Relaxed point defects in Cd4ZnTe5 (R3m)

Each is one defect in a periodic cell, named by the atoms that it adds and removes. Nearby atoms may have rearranged, and its site needn't be the most stable one. Unless it was free, the lattice is the bulk crystal's, which may come from another functional.

Sb in place of one Te atom (Cd28SbTe34Zn7, charge +1), loosely relaxed in HSE06:
70
Lattice="-9.0854 -7.8682 0 2.2714 -11.8023 0 0 -2.6227 18.6466" pbc="T T T"
Cd -6.878 -11.873 0.033
Cd 2.26 -11.785 0.045
Cd -4.565 -7.894 0.006
Cd -2.31 -3.934 0.046
Cd -4.553 -15.681 0.082
Cd -2.256 -11.745 0.111
Cd 0.07 -7.671 0.052
Te -2.198 -9.088 0.931
Te -6.829 -17.024 0.988
Te -4.537 -13.064 1.026
Te -0.001 -13.106 1.004
Te -6.826 -9.222 0.953
Te -4.573 -5.277 0.988
Te -0.061 -5.154 1.17
Cd -6.827 -17.052 3.813
Cd -4.55 -13.098 3.849
Cd 0.003 -13.095 3.82
Cd -6.811 -9.197 3.778
Cd -2.26 -9.161 3.763
Cd -4.566 -5.244 3.806
Cd -0.039 -5.244 3.971
Te -4.553 -18.383 4.781
Te -6.814 -14.434 4.813
Te -2.262 -14.422 4.782
Te -4.527 -10.469 4.795
Te -0.017 -10.48 4.805
Te -2.321 -6.575 4.833
Te 0.001 -2.597 4.82
Zn -4.551 -18.373 7.426
Zn -6.836 -14.429 7.447
Zn -2.26 -14.415 7.42
Zn -4.558 -10.479 7.444
Zn -0.007 -2.615 7.447
Zn -0.031 -10.478 7.451
Zn -2.308 -6.569 7.463
Te -4.527 -15.741 8.104
Te -6.825 -19.679 8.166
Te -6.82 -11.812 8.188
Te -2.286 -11.808 8.209
Te -4.559 -7.878 8.23
Te -0.023 -7.87 8.212
Te -2.275 -3.939 8.181
Cd -4.49 -15.761 10.874
Cd -6.768 -19.733 10.954
Cd -6.882 -11.816 10.993
Cd -2.362 -11.782 11.018
Cd -4.532 -7.862 11.045
Cd -0.094 -7.817 11.021
Cd -2.299 -3.926 10.975
Te -6.805 -17.056 11.768
Te -2.278 -17.032 12.034
Te -4.615 -13.184 11.982
Te -0.022 -13.079 11.955
Te -6.798 -9.206 12.025
Te -2.286 -9.202 12.09
Te -0.055 -5.221 12.052
Cd -6.177 -17.037 14.402
Cd 0.074 -13.533 14.649
Cd -4.563 -13.308 14.746
Cd -2.244 -16.983 14.838
Cd -6.711 -9.248 14.817
Cd -2.236 -9.175 14.908
Cd -0.058 -5.359 14.868
Te -4.505 -10.688 15.818
Te -4.379 -18.454 15.882
Te -2.257 -14.377 15.901
Te 0.42 -9.591 15.932
Te -2.363 -6.571 15.888
Te 0.081 -2.686 15.85
Sb -7.244 -14.915 15.954

Sb in place of one Te atom (Cd28SbTe34Zn7, atomic moments summing to 0.6 μB), relaxed in HSE06:
70
Lattice="-9.0854 -7.8682 0 2.2714 -11.8023 0 0 -2.6227 18.6466" pbc="T T T"
Cd -4.542 -15.71 0.012
Cd -2.268 -11.803 0.009
Cd 0.016 -7.837 0.013
Te -6.805 -17.055 0.98
Te -4.534 -13.102 1.01
Te 0.014 -13.121 0.98
Te -6.81 -9.18 1.023
Te -2.256 -9.172 0.974
Te -4.539 -5.254 0.969
Te 0.02 -5.232 1.013
Cd -6.813 -17.05 3.796
Cd -4.535 -13.116 3.82
Cd 0.008 -13.112 3.792
Cd -6.813 -9.176 3.831
Cd -2.269 -9.177 3.791
Cd -4.54 -5.244 3.785
Cd -0.007 -5.25 3.821
Te -4.535 -18.354 4.801
Te -6.811 -14.431 4.797
Te -2.255 -14.43 4.791
Te -4.532 -10.492 4.805
Te 0.002 -10.494 4.786
Te -2.277 -6.564 4.802
Te 0.001 -2.629 4.806
Zn -4.54 -18.351 7.444
Zn -6.818 -14.42 7.442
Zn -2.264 -14.424 7.436
Zn -4.539 -10.487 7.449
Zn 0.001 -10.484 7.434
Zn -2.282 -6.556 7.447
Zn -0.002 -2.622 7.447
Te -6.805 -19.674 8.189
Te -4.531 -15.734 8.183
Te -6.806 -11.806 8.202
Te -2.257 -11.808 8.19
Te -4.54 -7.874 8.209
Te 0 -7.872 8.193
Te -2.268 -3.938 8.2
Cd -6.801 -19.689 11.002
Cd -4.53 -15.724 10.992
Cd -6.822 -11.815 11.024
Cd -2.259 -11.79 11.006
Cd -4.542 -7.866 11.03
Cd -0.019 -7.852 11.013
Cd -2.288 -3.928 11.018
Te -6.807 -17.048 11.96
Te -2.278 -17.047 12.031
Te -4.527 -13.116 12.001
Te 0.011 -13.105 12.025
Te -6.807 -9.189 12.029
Te -2.271 -9.186 12.039
Te -0.018 -5.24 12.017
Cd -6.742 -17.002 14.744
Cd -2.261 -17.03 14.846
Cd -4.522 -13.274 14.807
Cd 0.082 -13.07 14.838
Cd -6.801 -9.201 14.845
Cd 0.017 -5.365 14.839
Cd -2.295 -9.24 14.858
Te -4.534 -18.358 15.831
Te -2.185 -14.406 15.838
Te -4.568 -10.603 15.824
Te 0.068 -10.422 15.832
Te -2.306 -6.607 15.829
Te 0.023 -2.683 15.818
Sb -6.819 -14.407 15.879
Cd -6.802 -14.404 18.617
Cd -9.07 -10.498 18.634
Cd -4.555 -10.503 18.644
Cd -2.256 -6.567 18.641

Sb in place of one Te atom (Cd28SbTe34Zn7, charge -1), relaxed in HSE06:
70
Lattice="-9.0854 -7.8682 0 2.2714 -11.8023 0 0 -2.6227 18.6466" pbc="T T T"
Te -6.81 -17.045 0.982
Te -4.549 -13.109 1.005
Te 0.011 -13.117 0.98
Te -6.811 -9.195 1.003
Te -2.27 -9.187 0.983
Te -4.538 -5.248 0.98
Te 0.021 -5.24 1.006
Cd -6.813 -17.041 3.787
Cd -4.537 -13.118 3.798
Cd 0.007 -13.112 3.786
Cd -6.815 -9.171 3.796
Cd -2.277 -9.183 3.789
Cd -0.01 -5.253 3.797
Cd -4.543 -5.243 3.786
Te -4.54 -18.355 4.805
Te -6.813 -14.425 4.805
Te -2.262 -14.427 4.802
Te -4.543 -10.495 4.805
Te 0.004 -10.491 4.794
Te -2.276 -6.566 4.806
Te 0.004 -2.63 4.801
Zn -4.546 -18.352 7.45
Zn -6.819 -14.422 7.448
Zn -2.276 -14.42 7.447
Zn -4.545 -10.49 7.449
Zn 0.002 -10.482 7.441
Zn -0.003 -2.623 7.445
Zn -2.282 -6.558 7.451
Te -6.81 -19.679 8.2
Te -4.538 -15.738 8.212
Te -6.809 -11.806 8.206
Te -2.259 -11.801 8.197
Te -4.544 -7.874 8.216
Te 0.001 -7.87 8.208
Te -2.273 -3.938 8.2
Cd -6.807 -19.678 11.03
Cd -4.561 -15.728 11.048
Cd -6.81 -11.822 11.041
Cd -2.265 -11.79 11.026
Cd -4.544 -7.868 11.049
Cd 0.02 -7.854 11.044
Cd -2.283 -3.936 11.027
Te -6.812 -17.075 12.029
Te -2.279 -17.048 12.037
Te -4.516 -13.105 12.023
Te 0.003 -13.118 12.023
Te -6.808 -9.197 12.037
Te -2.256 -9.171 12.033
Te -0.015 -5.233 12.023
Cd -2.305 -17.06 14.871
Cd -6.828 -16.962 14.885
Cd -4.621 -13.165 14.875
Cd -0.006 -13.122 14.852
Cd -6.789 -9.217 14.872
Cd -2.252 -9.14 14.865
Cd 0.096 -5.284 14.875
Te -4.564 -18.398 15.821
Sb -6.805 -14.436 15.817
Te -2.267 -14.433 15.822
Te -4.495 -10.502 15.823
Te -0.002 -10.51 15.825
Te -2.273 -6.52 15.821
Te -0.004 -2.625 15.824
Cd -6.807 -14.423 18.521
Cd -4.538 -18.339 18.624
Cd -2.28 -14.438 18.627
Cd -9.065 -10.491 18.628
Cd -4.559 -10.497 18.627
Cd -0.005 -10.472 18.631
Cd -2.252 -6.569 18.626
